Relaxed crystal structures

PdTi2Se4 (C2/m), relaxed in r2SCAN+rVV10:
{"group": "C2/m", "cell": {"a": 13.75, "b": 3.602, "c": 6.223, "beta": 116.44}, "sites": [["Pd", "2a", 0, 0, 0], ["Ti", "4i", 0.2502, 0, 0.2611], ["Se", "4i", 0.1246, 0, 0.4645], ["Se", "4i", 0.3697, 0, 0.0399]]}

Ti4SnSe8 (R-3m), relaxed in r2SCAN+rVV10:
{"group": "R-3m", "cell": {"a": 7.196, "c": 20.765}, "sites": [["Ti", "3a", 0, 0, 0], ["Ti", "9e", 0.5, 0, 0], ["Sn", "3b", 0, 0, 0.5], ["Se", "6c", 0, 0, 0.2608], ["Se", "18h", 0.1648, 0.8352, 0.0737]]}

TiSe2 (P-3m1), relaxed in PBEsol:
{"group": "P-3m1", "cell": {"a": 3.471, "c": 5.965}, "sites": [["Ti", "1a", 0, 0, 0], ["Se", "2d", "1/3", "2/3", 0.2596]]}

CuTi4Se8 (F-43m), relaxed in r2SCAN+rVV10:
{"group": "F-43m", "cell": {"a": 10.363}, "sites": [["Cu", "4a", 0, 0, 0], ["Ti", "16e", 0.3796, 0.3796, 0.3796], ["Se", "16e", 0.1301, 0.1301, 0.1301], ["Se", "16e", 0.6245, 0.6245, 0.6245]]}

CuTi4Se8 (C2/m), relaxed in r2SCAN+rVV10:
{"group": "C2/m", "cell": {"a": 12.298, "b": 7.119, "c": 8.659, "beta": 135.59}, "sites": [["Cu", "2a", 0, 0, 0], ["Ti", "4i", 0.2472, 0, 0.4994], ["Ti", "4h", 0, 0.2417, 0.5], ["Se", "4i", 0.2937, 0, 0.2518], ["Se", "4i", 0.7887, 0, 0.2457], ["Se", "8j", 0.5385, 0.2468, 0.2464]]}

TiSe2 (Fd-3m), relaxed in r2SCAN+rVV10:
{"group": "Fd-3m", "origin": 2, "cell": {"a": 10.196}, "sites": [["Ti", "16d", 0.5, 0.5, 0.5], ["Se", "32e", 0.2496, 0.2496, 0.2496]]}

BaTi4Se8 (R-3m), relaxed in r2SCAN+rVV10:
{"group": "R-3m", "cell": {"a": 7.211, "c": 23.406}, "sites": [["Ba", "3a", 0, 0, 0], ["Ti", "3b", 0, 0, 0.5], ["Ti", "9d", 0.5, 0, 0.5], ["Se", "6c", 0, 0, 0.2311], ["Se", "18h", 0.1641, 0.8359, 0.5646]]}

KTi4Se8 (R-3m), relaxed in r2SCAN+rVV10:
{"group": "R-3m", "cell": {"a": 7.131, "c": 24.132}, "sites": [["K", "3a", 0, 0, 0], ["Ti", "3b", 0, 0, 0.5], ["Ti", "9d", 0.5, 0, 0.5], ["Se", "6c", 0, 0, 0.2298], ["Se", "18h", 0.1654, 0.8346, 0.563]]}

PdTi3Se6 (R-3), relaxed in r2SCAN+rVV10:
{"group": "R-3", "cell": {"a": 6.181, "c": 18.415}, "sites": [["Pd", "3a", 0, 0, 0], ["Ti", "3b", 0, 0, 0.5], ["Ti", "6c", 0, 0, 0.1653], ["Se", "18f", 0.0011, 0.3418, 0.916]]}
